Relaxed structures: Pmna PdP2O6(010) on F-43m GaAs(100)

2 cells of PdP2O6(010) on 6 of GaAs(100), with [001] along [01-1]; the film is strained by −3.7% and −4.5% in the plane and +3.1% along its normal. The learned potential PET-MAD placed the film on the substrate, for up to three pairs of terminations. DFT then relaxed up to 6 Å on each side of the interface, with the rest of the substrate held and the rest of the film rigid, and the same atoms of each slab alone.

The interface (48 As, 48 Ga, 120 O, 40 P and 20 Pd atoms), relaxed in r2SCAN+rVV10:
276
Lattice="0 7.9899 0 -11.9848 -3.9949 0 0 0 61.44" pbc="T T F"
As -7.993 -2.287 6.946
Ga -7.989 -0.001 6.851
As -3.998 1.708 6.946
As -7.996 2.286 6.946
As -0.006 2.286 6.946
Ga -3.994 3.994 6.851
As -0.003 5.703 6.946
As -4.001 6.281 6.946
Ga 0.001 7.989 6.851
Ga -9.991 -2 8.453
Ga -5.997 -1.999 8.453
Ga -9.992 1.996 8.453
Ga -5.996 1.995 8.453
Ga -2.002 1.996 8.453
Ga -2.001 5.99 8.453
As -9.986 -0.004 9.9
As -5.995 -0.003 9.901
As -1.996 -0.004 9.9
As -9.99 3.992 9.901
As -5.991 3.991 9.9
As -2 3.992 9.901
Ga -7.99 0 11.308
Ga -3.995 0 11.308
Ga 0 0 11.308
Ga -7.99 3.995 11.308
Ga -3.995 3.995 11.308
Ga 0 3.995 11.308
As -7.99 -1.998 12.721
As -7.99 1.998 12.721
As -3.995 1.998 12.721
As 0 1.998 12.721
As -3.995 5.992 12.721
As 0 5.992 12.721
Ga -9.987 -1.998 14.133
Ga -5.992 -1.997 14.133
Ga -9.987 1.997 14.133
Ga -5.992 1.998 14.133
Ga -1.997 1.998 14.133
Ga -1.997 5.992 14.133
As -9.987 0 15.546
As -5.992 0 15.546
As -1.997 0 15.546
As -9.987 3.995 15.546
As -5.992 3.995 15.546
As -1.997 3.995 15.546
Ga -7.99 0 16.958
Ga -3.995 0 16.958
Ga 0 0 16.958
Ga -7.99 3.995 16.958
Ga -3.995 3.995 16.958
Ga 0 3.995 16.958
As -7.99 -1.998 18.371
As -7.99 1.998 18.371
As -3.995 1.998 18.371
As 0 1.998 18.371
As -3.995 5.992 18.371
As 0 5.992 18.371
Ga -9.987 -1.998 19.783
Ga -5.992 -1.997 19.783
Ga -9.987 1.997 19.783
Ga -5.992 1.998 19.783
Ga -1.997 1.998 19.783
Ga -1.997 5.992 19.783
As -9.987 0 21.195
As -5.992 0 21.195
As -1.997 0 21.195
As -9.987 3.995 21.195
As -5.992 3.995 21.195
As -1.997 3.995 21.195
Ga -11.979 0.001 22.593
Ga -7.989 0.007 22.648
Ga -4.003 0.006 22.607
Ga -11.978 3.993 22.613
Ga -7.988 3.998 22.642
Ga -4.001 4.003 22.614
As -11.967 -1.984 23.983
As -11.967 1.982 23.99
As -4.023 1.997 23.998
As -4.021 6.009 24.001
As -7.975 -1.995 24.061
As -7.988 2.008 24.069
Ga -1.991 2.018 25.387
Ga -1.992 5.966 25.394
Ga -10.011 -1.98 25.485
Ga -5.963 -1.973 25.535
Ga -10.023 1.964 25.503
Ga -5.969 2 25.532
As -1.85 -0.002 26.747
As -2.278 3.996 26.8
As -9.775 -0.012 26.985
As -6.097 0.018 26.978
As -10.37 3.997 26.968
As -5.73 4.012 27.034
Ga -8.056 4.011 27.142
Ga -0.07 3.867 27.649
Ga -3.908 0.14 27.993
O -3.783 1.774 29.07
O -3.747 -1.093 29.483
O -0.299 3.376 29.503
O -2.067 5.107 29.809
O -1.734 0.816 29.971
O -11.85 3.097 30.192
P -3.038 1.632 30.375
P -1.228 3.965 30.531
P -3.084 6.093 30.556
P -0.874 -0.143 30.932
O -2.415 2.976 30.906
O -3.982 5.273 31.422
O -3.792 1.015 31.501
O -2.096 6.919 31.473
O -0.623 4.478 31.787
O -0.484 0.774 32.078
Pd -5.149 5.922 32.925
Pd -11.127 -0.261 32.959
Pd -5.035 1.66 32.958
Pd -11.036 3.897 33.142
O -9.704 -1.031 34.16
O -3.66 2.595 34.17
O -9.652 2.924 34.207
O -3.684 6.6 34.206
O -6.302 2.424 34.328
O -6.373 -1.442 34.373
O -0.378 2.951 34.377
O -0.345 6.965 34.383
O -8.038 0.71 34.58
O -2.042 0.783 34.596
O -8.017 4.71 34.577
O -2.044 4.787 34.587
P -9.064 -0.277 35.284
P -3.051 1.801 35.282
P -8.999 3.694 35.314
P -3.053 5.794 35.29
P -7.103 -2.259 35.384
P -1.104 -0.211 35.391
P -7.061 1.677 35.371
P -1.112 3.779 35.381
O -8.143 -1.29 36.087
O -8.039 2.706 36.088
O -2.123 2.793 36.109
O -2.102 6.778 36.109
O -9.789 0.525 36.314
O -3.818 1.006 36.29
O -9.743 4.483 36.34
O -3.809 4.993 36.302
O -0.423 0.592 36.453
O -6.436 0.879 36.471
O -0.432 4.575 36.45
O -6.449 4.932 36.464
Pd -11.066 -0.248 37.641
Pd -5.077 1.745 37.64
Pd -11.066 3.747 37.641
Pd -5.077 5.74 37.64
O -3.712 2.564 38.838
O -0.438 2.926 38.846
O -3.712 6.559 38.838
O -0.438 6.921 38.846
O -6.359 -1.47 38.936
O -9.774 -1.033 38.924
O -6.359 2.525 38.936
O -9.774 2.962 38.924
O -8.066 0.743 39.194
O -2.076 0.748 39.178
O -8.066 4.738 39.194
O -2.076 4.743 39.178
P -1.102 -0.261 39.912
P -3.051 1.759 39.908
P -1.102 3.734 39.912
P -3.051 5.754 39.908
P -7.096 -2.262 39.965
P -9.043 -0.242 39.959
P -7.096 1.733 39.965
P -9.043 3.753 39.959
O -8.073 -1.253 40.696
O -8.073 2.742 40.696
O -2.077 2.744 40.677
O -2.077 6.739 40.677
O -0.369 0.53 40.944
O -3.791 0.97 40.936
O -0.369 4.525 40.944
O -3.791 4.965 40.936
O -9.711 0.567 41.022
O -6.437 0.925 41.035
O -9.711 4.562 41.022
O -6.437 4.92 41.035
Pd -11.066 -0.248 42.235
Pd -5.077 1.745 42.233
Pd -11.066 3.747 42.235
Pd -5.077 5.74 42.233
O -3.712 2.564 43.431
O -0.438 2.926 43.439
O -3.712 6.559 43.431
O -0.438 6.921 43.439
O -6.359 -1.47 43.529
O -9.774 -1.033 43.518
O -6.359 2.525 43.529
O -9.774 2.962 43.518
O -8.066 0.743 43.788
O -2.076 0.748 43.772
O -8.066 4.738 43.788
O -2.076 4.743 43.772
P -1.102 -0.261 44.506
P -3.051 1.759 44.502
P -1.102 3.734 44.506
P -3.051 5.754 44.502
P -7.096 -2.262 44.559
P -9.043 -0.242 44.553
P -7.096 1.733 44.559
P -9.043 3.753 44.553
O -8.073 -1.253 45.29
O -8.073 2.742 45.29
O -2.077 2.744 45.271
O -2.077 6.739 45.271
O -0.369 0.53 45.538
O -3.791 0.97 45.53
O -0.369 4.525 45.538
O -3.791 4.965 45.53
O -9.711 0.567 45.615
O -6.437 0.925 45.628
O -9.711 4.562 45.615
O -6.437 4.92 45.628
Pd -11.066 -0.248 46.828
Pd -5.077 1.745 46.827
Pd -11.066 3.747 46.828
Pd -5.077 5.74 46.827
O -3.712 2.564 48.025
O -0.438 2.926 48.033
O -3.712 6.559 48.025
O -0.438 6.921 48.033
O -6.359 -1.47 48.123
O -9.774 -1.033 48.112
O -6.359 2.525 48.123
O -9.774 2.962 48.112
O -8.066 0.748 48.375
O -2.076 0.746 48.358
O -8.066 4.742 48.375
O -2.076 4.741 48.358
P -1.099 -0.255 49.11
P -9.041 -0.244 49.144
P -3.052 1.751 49.101
P -1.099 3.74 49.11
P -9.041 3.751 49.144
P -3.052 5.746 49.101
P -7.097 -2.257 49.155
P -7.097 1.738 49.155
O -8.072 -1.249 49.888
O -8.072 2.746 49.888
O -2.079 2.744 49.867
O -2.079 6.739 49.867
O -0.403 0.506 50.188
O -9.731 0.58 50.187
O -6.422 0.92 50.212
O -3.765 0.989 50.169
O -0.403 4.502 50.188
O -9.731 4.575 50.187
O -6.422 4.915 50.212
O -3.765 4.984 50.169
Pd -11.021 -0.296 51.478
Pd -5.1 1.804 51.465
Pd -11.021 3.699 51.478
Pd -5.1 5.799 51.465
O -6.487 -1.398 52.547
O -9.574 -1.127 52.457
O -6.487 2.597 52.547
O -9.574 2.868 52.457
O -8.05 0.738 53.014
O -8.05 4.733 53.014
P -7.04 -2.241 53.734
P -9.082 -0.291 53.675
P -7.04 1.754 53.734
P -9.082 3.704 53.675
O -8.082 -1.26 54.456
O -10.142 0.331 54.462
O -8.082 2.735 54.456
O -10.142 4.326 54.462
O -6.054 1.119 54.596
O -6.054 5.114 54.596

The strained slab of Pmna PdP2O6(010) alone (120 O, 40 P and 20 Pd atoms), relaxed in r2SCAN+rVV10:
180
Lattice="0 7.9899 0 -11.9848 -3.9949 0 0 0 38.4" pbc="T T F"
O -3.627 2.387 6.595
O -3.62 6.398 6.602
O -1.792 0.753 7.302
O -1.795 4.748 7.302
P -2.989 1.767 7.736
P -2.984 5.77 7.74
O -11.689 -0.687 7.925
O -11.678 3.319 7.93
P -1.027 -0.153 8.34
P -1.035 3.835 8.338
O -2.133 2.746 8.674
O -2.12 6.742 8.678
O -3.829 1.002 8.79
O -3.826 5.006 8.793
O -0.853 0.613 9.659
O -0.857 4.598 9.658
Pd -4.918 1.697 10.245
Pd -4.919 5.699 10.246
Pd -11.261 -0.349 10.274
Pd -11.259 3.653 10.276
O -9.618 -1.144 11.241
O -9.617 2.852 11.24
O -3.613 2.656 11.411
O -3.612 6.654 11.414
O -6.228 -1.658 11.632
O -6.227 2.334 11.63
O -7.959 0.583 11.795
O -7.958 4.578 11.795
O -1.959 0.918 11.97
O -0.183 3.115 11.984
O -1.959 4.913 11.97
O -0.182 7.112 11.985
P -9.048 -0.415 12.417
P -9.046 3.58 12.416
P -7.061 1.584 12.627
P -3.027 1.905 12.584
P -7.062 5.58 12.628
P -3.026 5.901 12.585
P -1.084 -0.067 12.841
P -1.085 3.927 12.841
O -8.116 -1.406 13.247
O -8.115 2.589 13.246
O -9.832 0.352 13.434
O -2.182 2.934 13.438
O -9.831 4.346 13.434
O -2.18 6.928 13.439
O -3.841 1.097 13.537
O -3.841 5.092 13.537
O -6.454 0.854 13.786
O -6.454 4.849 13.786
O -0.515 0.731 13.971
O -0.515 4.725 13.971
Pd -11.072 -0.242 14.94
Pd -5.083 1.752 14.938
Pd -11.072 3.753 14.94
Pd -5.083 5.747 14.938
O -3.719 2.571 16.136
O -0.444 2.933 16.144
O -3.719 6.566 16.136
O -0.444 6.928 16.144
O -6.366 -1.464 16.235
O -9.78 -1.026 16.223
O -6.366 2.531 16.235
O -9.78 2.969 16.223
O -8.073 0.75 16.493
O -2.083 0.755 16.477
O -8.073 4.745 16.493
O -2.083 4.75 16.477
P -1.109 -0.255 17.211
P -3.058 1.766 17.207
P -1.109 3.74 17.211
P -3.058 5.76 17.207
P -7.103 -2.255 17.264
P -9.05 -0.236 17.258
P -7.103 1.74 17.264
P -9.05 3.759 17.258
O -8.079 -1.246 17.995
O -8.079 2.749 17.995
O -2.084 2.751 17.976
O -2.084 6.745 17.976
O -0.375 0.537 18.243
O -3.798 0.976 18.235
O -0.375 4.532 18.243
O -3.798 4.971 18.235
O -9.718 0.573 18.32
O -6.444 0.931 18.333
O -9.718 4.568 18.32
O -6.444 4.926 18.333
Pd -11.072 -0.242 19.533
Pd -5.083 1.752 19.532
Pd -11.072 3.753 19.533
Pd -5.083 5.747 19.532
O -3.719 2.571 20.73
O -0.444 2.933 20.738
O -3.719 6.566 20.73
O -0.444 6.928 20.738
O -6.366 -1.464 20.828
O -9.78 -1.026 20.817
O -6.366 2.531 20.828
O -9.78 2.969 20.817
O -8.073 0.75 21.087
O -2.083 0.755 21.071
O -8.073 4.745 21.087
O -2.083 4.75 21.071
P -1.109 -0.255 21.804
P -3.058 1.766 21.8
P -1.109 3.74 21.804
P -3.058 5.76 21.8
P -7.103 -2.255 21.857
P -9.05 -0.236 21.852
P -7.103 1.74 21.857
P -9.05 3.759 21.852
O -8.079 -1.246 22.589
O -8.079 2.749 22.589
O -2.084 2.751 22.57
O -2.084 6.745 22.57
O -0.375 0.537 22.836
O -3.798 0.976 22.829
O -0.375 4.532 22.836
O -3.798 4.971 22.829
O -9.718 0.573 22.914
O -6.444 0.931 22.927
O -9.718 4.568 22.914
O -6.444 4.926 22.927
Pd -11.072 -0.242 24.127
Pd -5.083 1.752 24.126
Pd -11.072 3.753 24.127
Pd -5.083 5.747 24.126
O -3.719 2.571 25.324
O -0.444 2.933 25.332
O -3.719 6.566 25.324
O -0.444 6.928 25.332
O -6.366 -1.464 25.422
O -9.78 -1.026 25.411
O -6.366 2.531 25.422
O -9.78 2.969 25.411
O -8.073 0.754 25.674
O -2.083 0.753 25.656
O -8.073 4.749 25.674
O -2.083 4.748 25.656
P -9.048 -0.237 26.443
P -1.106 -0.248 26.409
P -3.059 1.758 26.399
P -1.106 3.747 26.409
P -9.048 3.758 26.443
P -3.059 5.753 26.399
P -7.104 -2.25 26.453
P -7.104 1.745 26.453
O -8.078 -1.242 27.187
O -8.078 2.753 27.187
O -2.086 2.751 27.166
O -2.086 6.746 27.166
O -0.41 0.513 27.486
O -9.738 0.586 27.486
O -6.429 0.926 27.511
O -3.772 0.996 27.467
O -0.41 4.508 27.486
O -9.738 4.581 27.486
O -6.429 4.921 27.511
O -3.772 4.99 27.467
Pd -11.028 -0.29 28.776
Pd -5.107 1.81 28.764
Pd -11.028 3.705 28.776
Pd -5.107 5.805 28.764
O -6.494 -1.392 29.846
O -9.581 -1.121 29.756
O -6.494 2.603 29.846
O -9.581 2.874 29.756
O -8.057 0.745 30.312
O -8.057 4.74 30.312
P -7.047 -2.234 31.033
P -9.089 -0.284 30.974
P -7.047 1.761 31.033
P -9.089 3.711 30.974
O -8.089 -1.253 31.755
O -10.149 0.338 31.761
O -8.089 2.742 31.755
O -10.149 4.333 31.761
O -6.061 1.126 31.894
O -6.061 5.121 31.894

The interface (48 As, 48 Ga, 120 O, 40 P and 20 Pd atoms), relaxed in r2SCAN+rVV10:
276
Lattice="0 7.9899 0 -11.9848 -3.9949 0 0 0 64" pbc="T T F"
As -7.987 -2.018 7.762
As -11.982 1.977 7.762
As -3.993 1.977 7.762
Ga -9.488 -2.001 9.548
Ga -5.493 1.994 9.548
Ga -1.498 5.989 9.548
Ga -6.496 -2.001 9.554
Ga -10.491 1.994 9.554
Ga -2.501 1.994 9.554
As -9.986 -0.004 10.875
As -5.993 -0.001 10.874
As -1.997 -0.004 10.875
As -9.988 3.994 10.874
As -5.992 3.991 10.875
As -1.998 3.994 10.874
Ga -7.99 0.022 12.307
Ga -3.996 -0.021 12.306
Ga 0 0.022 12.307
Ga -7.991 3.974 12.306
Ga -3.995 4.017 12.307
Ga -0.001 3.974 12.306
As -7.99 -1.998 13.722
As -7.99 1.998 13.722
As -3.995 1.998 13.722
As 0 1.998 13.722
As -3.995 5.992 13.722
As 0 5.992 13.722
Ga -9.987 -1.998 15.134
Ga -5.992 -1.997 15.134
Ga -9.987 1.997 15.134
Ga -5.992 1.998 15.134
Ga -1.997 1.998 15.134
Ga -1.997 5.992 15.134
As -9.987 0 16.547
As -5.992 0 16.547
As -1.997 0 16.547
As -9.987 3.995 16.547
As -5.992 3.995 16.547
As -1.997 3.995 16.547
Ga -7.99 0 17.959
Ga -3.995 0 17.959
Ga 0 0 17.959
Ga -7.99 3.995 17.959
Ga -3.995 3.995 17.959
Ga 0 3.995 17.959
As -7.99 -1.998 19.372
As -7.99 1.998 19.372
As -3.995 1.998 19.372
As 0 1.998 19.372
As -3.995 5.992 19.372
As 0 5.992 19.372
Ga -9.987 -1.998 20.784
Ga -5.992 -1.997 20.784
Ga -9.987 1.997 20.784
Ga -5.992 1.998 20.784
Ga -1.997 1.998 20.784
Ga -1.997 5.992 20.784
As -9.987 0 22.197
As -5.992 0 22.197
As -1.997 0 22.197
As -9.987 3.995 22.197
As -5.992 3.995 22.197
As -1.997 3.995 22.197
Ga -7.99 0 23.609
Ga -3.995 0 23.609
Ga 0 0 23.609
Ga -7.99 3.995 23.609
Ga -3.995 3.995 23.609
Ga 0 3.995 23.609
As -7.991 -1.983 24.981
As -3.984 1.982 24.987
As -11.943 -2.005 25.088
As -11.965 1.999 25.052
As -8.09 2.034 25.051
As -4.009 5.979 25.054
Ga -6.018 1.99 26.315
Ga -6.057 -1.939 26.438
Ga -2.026 1.897 26.427
Ga -1.974 5.802 26.421
Ga -9.875 -1.848 26.497
Ga -10.062 2.131 26.622
As -5.979 3.967 27.737
As -2.201 -0.181 27.808
As -6.207 0.099 27.81
As -1.913 3.814 27.934
As -9.831 0.123 27.993
As -9.66 4.228 28.034
Ga -11.764 -0.741 29.111
Ga -4.255 -0.215 29.139
Ga -4.013 4.271 29.08
Ga -7.687 3.433 29.407
Ga -7.915 0.819 29.508
Ga -0.784 0.1 29.682
As -10.737 -2.867 30.071
O -3.889 1.361 30.184
As -5.224 5.897 30.436
O -0.159 4.106 30.766
O -1.774 -0.378 31.198
O -2.108 2.622 31.262
P -3.597 2.016 31.512
As -7.666 2.241 31.497
O -2.264 5.032 31.655
P -1.211 3.845 31.808
O -4.595 3.005 31.964
O -4.385 6.231 32.084
P -1.964 0.049 32.65
O -3.295 0.943 32.643
P -3.234 5.546 32.811
O -0.782 3.727 33.2
O -0.857 0.752 33.316
O -2.419 6.751 33.446
Pd -6.036 2.637 33.576
O -3.476 4.448 33.764
Pd -11.313 -0.954 34.472
Pd -11.484 3.854 34.609
Pd -5.227 4.861 34.746
O -6.998 2.175 35.368
O -6.695 -2.093 35.641
O -10.229 2.722 35.701
O -0.826 6.679 35.722
O -10.039 -1.583 35.831
O -4.289 2.151 35.767
O -0.797 2.562 35.837
O -4.125 6.204 35.809
O -8.475 0.313 35.935
O -2.497 0.446 36.072
O -8.473 4.361 36.068
O -2.41 4.436 36.119
P -7.475 1.412 36.546
P -9.348 -0.679 36.809
P -3.528 1.446 36.801
P -9.454 3.37 36.806
P -7.421 5.28 36.795
P -1.5 7.46 36.812
P -1.496 3.375 36.871
P -3.386 5.427 36.87
O -8.477 2.304 37.425
O -8.274 -1.598 37.538
O -6.65 0.717 37.573
O -2.515 2.422 37.597
O -2.435 6.443 37.611
O -10.069 0.104 37.851
O -0.748 0.237 37.854
O -4.105 0.593 37.904
O -10.067 4.148 37.926
O -0.774 4.188 37.903
O -6.761 4.474 37.868
O -4.101 4.606 37.893
Pd -11.447 -0.637 39.104
Pd -5.458 1.357 39.103
Pd -11.447 3.358 39.104
Pd -5.458 5.352 39.103
O -4.094 2.176 40.301
O -0.82 2.538 40.309
O -4.094 6.171 40.301
O -0.82 6.533 40.309
O -6.741 -1.859 40.399
O -10.155 -1.421 40.388
O -6.741 2.136 40.399
O -10.155 2.574 40.388
O -2.458 0.36 40.642
O -2.458 4.354 40.642
O -8.448 0.355 40.658
O -8.448 4.349 40.658
P -9.425 -0.631 41.422
P -7.478 1.344 41.428
P -3.433 1.37 41.371
P -1.484 3.345 41.375
P -9.425 3.364 41.422
P -7.478 5.339 41.428
P -3.433 5.365 41.371
P -1.484 7.34 41.375
O -2.459 2.355 42.141
O -2.459 6.35 42.141
O -8.455 -1.641 42.16
O -8.455 2.354 42.16
O -0.751 0.142 42.407
O -4.173 0.581 42.4
O -0.751 4.137 42.407
O -4.173 4.576 42.4
O -10.093 0.178 42.485
O -6.819 0.536 42.498
O -10.093 4.173 42.485
O -6.819 4.531 42.498
Pd -11.447 -0.637 43.698
Pd -5.458 1.357 43.697
Pd -11.447 3.358 43.698
Pd -5.458 5.352 43.697
O -4.094 2.176 44.895
O -0.82 2.538 44.903
O -4.094 6.171 44.895
O -0.82 6.533 44.903
O -6.741 -1.859 44.993
O -10.155 -1.421 44.982
O -6.741 2.136 44.993
O -10.155 2.574 44.982
O -2.458 0.36 45.235
O -2.458 4.354 45.235
O -8.448 0.355 45.251
O -8.448 4.349 45.251
P -9.425 -0.631 46.016
P -7.478 1.344 46.022
P -3.433 1.37 45.965
P -1.484 3.345 45.969
P -9.425 3.364 46.016
P -7.478 5.339 46.022
P -3.433 5.365 45.965
P -1.484 7.34 45.969
O -2.459 2.355 46.735
O -2.459 6.35 46.735
O -8.455 -1.641 46.754
O -8.455 2.354 46.754
O -0.751 0.142 47.001
O -4.173 0.581 46.993
O -0.751 4.137 47.001
O -4.173 4.576 46.993
O -10.093 0.178 47.079
O -6.819 0.536 47.092
O -10.093 4.173 47.079
O -6.819 4.531 47.092
Pd -11.447 -0.637 48.292
Pd -5.458 1.357 48.291
Pd -11.447 3.358 48.292
Pd -5.458 5.352 48.291
O -4.094 2.176 49.489
O -0.82 2.538 49.497
O -4.094 6.171 49.489
O -0.82 6.533 49.497
O -6.741 -1.859 49.587
O -10.155 -1.421 49.575
O -6.741 2.136 49.587
O -10.155 2.574 49.575
O -8.448 0.359 49.838
O -2.458 0.358 49.821
O -8.448 4.354 49.838
O -2.458 4.353 49.821
P -9.423 -0.632 50.607
P -7.479 1.35 50.618
P -3.434 1.363 50.564
P -9.423 3.363 50.607
P -1.481 3.352 50.573
P -7.479 5.345 50.618
P -3.434 5.358 50.564
P -1.481 7.347 50.573
O -2.461 2.356 51.331
O -2.461 6.351 51.331
O -8.454 -1.637 51.352
O -8.454 2.358 51.352
O -4.147 0.6 51.632
O -4.147 4.595 51.632
O -0.785 0.118 51.651
O -10.113 0.191 51.651
O -6.804 0.531 51.676
O -0.785 4.113 51.651
O -10.113 4.186 51.651
O -6.804 4.526 51.676
Pd -11.403 -0.685 52.941
Pd -5.482 1.415 52.929
Pd -11.403 3.31 52.941
Pd -5.482 5.41 52.929
O -9.956 -1.516 53.92
O -9.956 2.479 53.92
O -6.869 -1.787 54.011
O -6.869 2.208 54.011
O -8.432 0.35 54.477
O -8.432 4.345 54.477
P -9.464 -0.679 55.139
P -9.464 3.315 55.139
P -7.422 1.366 55.198
P -7.422 5.361 55.198
O -8.464 -1.648 55.919
O -10.524 -0.057 55.926
O -8.464 2.347 55.919
O -10.524 3.937 55.926
O -6.436 0.731 56.059
O -6.436 4.726 56.059
